Relaxed structures: amorphous Ni42P24Co20Al14

A learned potential made each cell by melting and quenching, and DFT then relaxed it at 0 K.

A cell of the glass, with its volume free (14 Al, 20 Co, 42 Ni and 24 P atoms), relaxed in r2SCAN:
100
Lattice="10.4454 0 0 0 10.4454 0 0 0 10.4454" pbc="T T T"
Ni 7.64 8.688 0.11
Ni 2.24 0.057 0.166
P 4.08 1.308 0.307
P 3.062 8.494 0.342
Co 6.568 2.167 0.44
Ni 2.088 4.817 0.942
Al 6.026 10.225 0.962
Ni 5.063 7.991 1.098
Co 4.15 3.242 1.243
Ni 7.3 4.452 1.236
Co 9.927 5.134 1.262
Al 4.983 5.506 1.423
Ni 9 10.381 1.525
Co 9.488 7.642 1.605
Al 8.815 2.46 1.661
Ni 1.312 8.728 1.749
Ni 3.052 6.925 1.934
Al 0.91 0.657 1.978
P 0.897 6.502 2.147
Ni 7.019 6.823 2.091
Ni 0.558 3.143 2.217
Ni 4.582 0.979 2.447
P 5.999 3.02 2.402
P 7.818 8.814 2.431
P 2.686 3.744 2.735
Al 3.374 9.367 2.729
Ni 7.109 1.226 2.846
P 8.461 5.368 2.903
Ni 5.776 9.28 3.18
P 5.04 7.177 3.275
Al 10.178 9.071 3.546
Ni 2.015 1.867 3.614
Ni 6.352 4.79 3.665
Ni 9.899 1.086 3.792
Co 8.696 3.399 3.83
Ni 3.745 5.423 3.778
Co 4.366 2.945 3.864
Ni 0.012 5.236 3.928
Ni 8.516 7.253 4.045
Co 1.685 7.435 3.957
Ni 8.067 9.92 4.305
P 0.282 3.01 4.525
Ni 1.754 9.971 4.457
P 3.503 0.957 4.774
P 7.599 1.7 4.906
Ni 2.169 3.944 4.93
Ni 3.987 8.683 5
Co 5.606 0.607 5.057
P 10.402 7.022 5.223
Ni 5.282 6.479 5.408
P 2.947 6.636 5.495
Al 6.476 8.652 5.46
P 5.28 4.08 5.556
Ni 7.412 3.711 5.917
Ni 9.427 2.103 6.04
Co 1.545 1.592 6.095
Al 10.277 10.243 6.073
Ni 9.128 5.57 6.175
Ni 8.86 8.246 6.238
Co 4.046 2.434 6.34
P 7.247 6.525 6.403
Co 1.346 8.094 6.4
Ni 1.193 5.52 6.487
Ni 7.532 0.276 6.629
Co 3.66 4.977 6.677
Al 2.843 9.962 6.734
P 2.204 3.405 7.087
Co 5.228 9.541 7.18
Ni 3.691 7.576 7.313
P 5.509 1.237 7.389
P 9.06 3.728 7.459
Al 5.328 6.01 7.967
Ni 7.174 2.485 8.13
Co 7.615 5.216 8.145
P 8.622 9.472 8.12
Ni 9.335 1.041 8.235
Co 0.459 2.945 8.242
P 1.507 6.837 8.214
Co 7.258 7.831 8.182
Al 1.335 0.735 8.482
Ni 9.989 7.86 8.473
Ni 10.143 5.343 8.641
Ni 3.916 0.375 8.797
Ni 2.03 4.792 8.811
Ni 2.154 8.825 8.809
Ni 6.698 0.053 9.038
Co 4.828 2.706 9.126
Al 5.205 8.45 9.261
P 6.509 4.056 9.598
Co 3.522 6.586 9.736
Ni 8.755 3.453 9.782
P 3.813 4.423 9.883
Ni 2.348 2.508 9.975
Ni 6.306 6.298 10.056
Al 8.659 6.483 10.084
P 8.285 1.045 10.173
P 0.464 3.72 10.318
Al 10.392 9.343 10.28
Co 10.416 1.532 10.411
Co 0.965 6.943 10.367

A cell of the glass, with its volume free (14 Al, 20 Co, 42 Ni and 24 P atoms), relaxed in r2SCAN:
100
Lattice="10.4057 0 0 0 10.4057 0 0 0 10.4057" pbc="T T T"
Ni 1.931 3.78 0.039
Al 4.145 4.437 0.255
Co 9.834 1.299 0.428
Al 1.927 6.224 0.643
Ni 7.36 8.502 0.719
Ni 5.777 6.159 0.85
Al 6.839 4.036 0.893
Co 10.227 4.896 1.023
Ni 8.166 6.127 0.973
Al 4.894 8.794 1.062
Al 7.655 0.473 1.352
Ni 5.789 1.897 1.401
Ni 3.28 2.072 1.366
P 9.056 3.139 1.613
Ni 2.64 8.369 1.624
Ni 1.41 0.308 1.794
Ni 9.611 9.454 1.808
Ni 0.112 7.171 1.873
Ni 0.872 2.74 1.983
Ni 2.609 4.519 2.262
Ni 4.969 3.929 2.444
Al 4.048 6.547 2.368
P 8.368 7.681 2.49
P 3.437 0.107 2.676
Co 9.431 1.376 2.846
Ni 6.189 7.769 2.802
Ni 5.699 10.279 2.813
P 0.655 5.28 3.02
Al 6.486 5.485 3.242
Ni 8.887 5.529 3.197
Co 7.553 3.234 3.308
Al 1.21 8.913 3.359
P 5.791 1.963 3.589
Co 2.08 6.752 3.746
Co 3.979 8.655 3.743
P 1.121 1.609 3.839
Co 3.607 2.262 3.828
Ni 7.964 9.656 3.755
P 3.582 4.592 4.208
Ni 9.689 7.848 4.173
Ni 1.534 3.707 4.337
P 6.031 8.933 4.626
Co 10.242 10.402 4.648
P 8.318 1.333 4.693
Ni 2.56 0.171 4.817
Ni 5.455 3.758 4.943
Co 4.759 6.421 4.876
Ni 7.401 7.109 4.891
Ni 9.644 3.053 5.021
P 8.14 4.744 5.089
Ni 10.292 5.498 5.24
Co 6.431 0.567 5.395
P 3.1 7.834 5.528
P 4.36 1.333 5.707
Co 2.56 5.564 5.935
Al 0.737 7.651 5.895
Ni 1.074 1.708 6.097
Ni 7.463 2.972 6.175
Co 3.223 3.099 6.229
Ni 8.675 9.007 6.21
Ni 4.513 9.495 6.173
P 1.034 4.012 6.427
Ni 6.545 5.358 6.541
P 0.36 10.067 6.681
Co 9.015 1.042 6.784
Al 6.318 7.769 6.935
P 4.377 4.829 6.972
Al 8.841 6.746 6.985
Co 2.258 9.105 7.145
Co 4.02 7.114 7.369
Co 9.439 4.061 7.516
P 7.269 10.274 7.471
Ni 5.387 0.989 7.701
Ni 0.629 5.986 7.682
Al 2.852 1.045 7.782
Ni 0.041 8.428 8.121
P 7.202 3.933 8.163
Co 1.342 2.916 8.261
P 9.615 2.113 8.578
Ni 4.037 3.11 8.563
Ni 2.769 5.256 8.638
P 2.094 7.442 8.586
Al 4.351 9.216 8.571
Co 7.875 8.523 8.703
Co 0.649 0.444 8.76
Ni 5.385 5.342 8.836
Ni 7.735 5.906 8.939
Ni 8.09 0.692 9.254
P 0.272 4.587 9.33
Ni 6.369 2.542 9.479
P 6.166 7.409 9.523
Al 9.752 6.899 9.839
Co 8.71 3.613 9.888
P 4.514 1.574 9.974
Ni 3.864 7.193 9.963
P 9.496 9.557 10.006
Ni 5.913 10.373 10.029
Ni 1.099 8.573 10.291
Ni 3.136 10.313 10.337
P 1.577 1.641 10.366

A cell of the glass, with its volume free (14 Al, 20 Co, 42 Ni and 24 P atoms), relaxed in r2SCAN:
100
Lattice="10.4174 0 0 0 10.4174 0 0 0 10.4174" pbc="T T T"
Co 6.793 5.429 0.139
P 5.133 9.924 0.143
Ni 3.914 5.728 0.249
Ni 0.278 3.524 0.271
P 8.732 4.465 0.55
Ni 9.351 1.35 0.689
P 10.03 7.536 0.653
Ni 7.142 0.28 0.822
P 5.284 3.971 0.762
Ni 0.463 9.568 0.888
Co 1.74 7.029 0.982
Co 4.03 8.282 0.963
P 3.335 1.968 1.169
P 1.84 4.842 1.205
P 5.632 6.771 1.395
Ni 7.976 7.349 1.618
Ni 10.2 5.608 1.716
Ni 2.582 10.415 1.726
Co 4.894 0.507 2.05
Co 3.556 4.014 2.135
Al 0.843 1.648 2.199
P 7.812 1.944 2.2
Al 8.954 9.825 2.325
Al 6.372 9.039 2.449
Ni 5.826 2.8 2.492
Ni 9.429 3.374 2.455
P 2.219 8.453 2.526
Al 7.565 5.123 2.679
Ni 3.66 6.514 2.769
Ni 10.27 7.839 2.88
Ni 3.228 1.868 3.363
Ni 1.357 3.827 3.524
Al 1.435 6.111 3.499
Co 5.998 6.95 3.485
Ni 4.148 8.872 3.486
Ni 0.901 9.997 3.469
Co 6.855 0.744 3.683
Ni 9.274 1.285 3.87
Al 5.089 4.752 3.893
Al 8.146 7.453 4.118
Ni 7.674 3.209 4.226
Ni 9.62 5.387 4.231
P 4.768 0.418 4.3
Ni 1.083 1.78 4.755
P 9.931 3.264 4.773
Co 9.378 9.393 4.818
P 4.321 7.056 4.892
Ni 2.089 8.089 4.942
Ni 5.106 2.689 4.969
Ni 6.67 9.127 4.989
P 2.867 3.084 5.149
Ni 7.221 5.425 5.099
P 10.387 7.348 5.139
Ni 2.941 5.303 5.198
P 7.892 0.45 5.544
P 1.069 10.237 5.635
Co 3.098 0.766 5.656
Ni 4.257 9.076 5.923
P 6.791 3.586 6.214
Ni 6.1 7.181 6.236
Co 5.699 0.699 6.331
Ni 9.79 0.926 6.463
Ni 5.114 4.883 6.532
Ni 1.144 3.681 6.592
Co 8.919 3.871 6.586
Ni 8.859 6.83 6.579
Ni 1.148 6.466 6.876
Ni 0.018 8.779 6.906
Ni 3.632 6.953 6.99
Ni 3.728 2.743 7.194
P 5.94 9.111 7.243
Ni 7.61 1.768 7.39
Al 2.268 8.851 7.367
Co 8.106 9.509 7.516
Ni 1.588 1.213 7.6
P 9.98 5.293 7.802
Ni 7.285 5.5 7.764
Al 3.816 0.442 7.933
Al 3.093 4.877 7.914
P 5.593 2.124 8.205
P 7.812 7.545 8.507
Ni 9.746 2.163 8.62
Al 5.344 6.436 8.617
P 1.35 3.074 8.738
Co 6.186 0.117 8.831
Co 4.332 8.691 8.767
Al 0.084 10.223 8.855
Al 7.775 3.596 8.95
Co 5.231 4.033 9.023
Ni 0.729 7.897 9.162
P 8.26 0.614 9.3
Co 1.259 5.367 9.293
P 2.812 7.128 9.312
Co 9.114 6.202 9.595
Al 2.424 9.592 9.934
Co 8.72 8.932 10.005
Co 2.894 3.514 10.14
Ni 1.494 1.362 10.224
Ni 6.377 8.096 10.191
Co 5.206 1.869 10.415

A cell of the glass, with its volume free (14 Al, 20 Co, 42 Ni and 24 P atoms), relaxed in r2SCAN:
100
Lattice="10.4305 0 0 0 10.4305 0 0 0 10.4305" pbc="T T T"
P 3.271 3.431 0.141
Co 2.13 8.168 0.213
Ni 4.721 4.95 0.337
Co 0.635 0.871 0.647
P 2.52 10.321 0.566
P 9.825 4.336 0.737
Ni 6.509 6.608 0.652
P 5.761 9.057 0.707
Co 10.195 8.793 0.844
Ni 9.321 6.427 0.874
Al 8.548 0.501 0.964
Al 4.112 7.163 0.994
Ni 7.799 8.542 1.105
Al 4.729 1.329 1.192
Ni 6.9 2.43 1.218
P 0.99 6.928 1.504
P 6.376 4.672 1.698
Ni 2.514 5.021 1.722
Ni 2.576 2.225 1.845
Ni 3.954 9.532 1.946
Co 0.003 2.761 2.296
Co 8.396 4.423 2.307
Ni 6.577 0.046 2.372
Ni 1.46 9.547 2.398
P 10.345 0.614 2.698
Ni 5.87 8.101 2.714
Co 0.231 5.231 2.805
Ni 4.814 5.812 2.765
Al 8.006 6.811 2.872
Ni 2.681 7.43 2.943
Co 9.013 9.377 3.038
Al 4.144 3.594 3.171
P 6.273 2.09 3.339
Co 10.417 7.534 3.327
P 1.677 3.672 3.361
Ni 8.455 1.565 3.477
Ni 4.265 1.155 3.629
Ni 6.433 4.234 3.904
Ni 1.676 1.065 3.952
P 9.288 3.573 4.039
P 3.05 9.686 3.951
P 7.211 9.139 4.234
Ni 2.785 5.435 4.515
P 4.317 6.976 4.51
Ni 6.445 6.809 4.714
Co 8.583 5.445 4.815
Al 0.591 9.474 4.847
Ni 5.176 8.953 5.031
Co 6.568 0.762 5.054
Co 2.721 2.944 5.077
Ni 8.823 7.82 5.193
Ni 0.611 4.663 5.329
P 0.712 6.917 5.311
Ni 10.173 2.14 5.405
Ni 8.852 10.177 5.363
Co 2.788 8.179 5.481
Al 5.194 2.98 5.64
Co 7.83 3.142 5.702
Al 4.375 0.456 5.993
P 6.64 5.045 6.05
P 1.786 1.283 6.191
Ni 4.578 5.897 6.548
P 8.314 1.29 6.615
P 2.936 4.378 6.583
P 9.672 4.055 6.927
Al 6.895 9.584 6.908
Ni 9.755 6.272 6.96
Ni 0.756 8.443 6.973
Ni 7.008 6.977 7.067
Ni 0.024 0.509 7.213
Ni 1.977 6.251 7.223
Ni 3.572 2.251 7.326
Co 1.156 3.087 7.398
Al 4.666 8.241 7.359
Ni 6.244 1.647 7.489
Co 2.699 10.16 7.532
Ni 8.89 8.615 7.606
Ni 7.695 4.31 7.892
P 2.306 8.158 8.444
P 4.451 0.716 8.595
Ni 3.618 4.444 8.585
Ni 8.438 0.56 8.694
Al 5.836 5.65 8.773
P 0.404 1.828 9.03
Ni 10.036 4.819 9.006
Al 8.291 6.532 9.053
Ni 3.811 6.806 9.101
Ni 6.583 8.404 9.122
Co 0.161 7.406 9.198
Al 0.612 9.789 9.177
P 7.304 2.512 9.312
Co 2.641 1.521 9.606
Ni 5.098 2.637 9.575
Al 1.794 5.618 9.723
P 8.737 8.983 9.671
Co 4.121 9.304 9.676
Ni 6.239 0.431 9.904
Co 9.222 2.484 10.252
Ni 7.662 4.503 10.314
Co 1.148 3.393 10.423
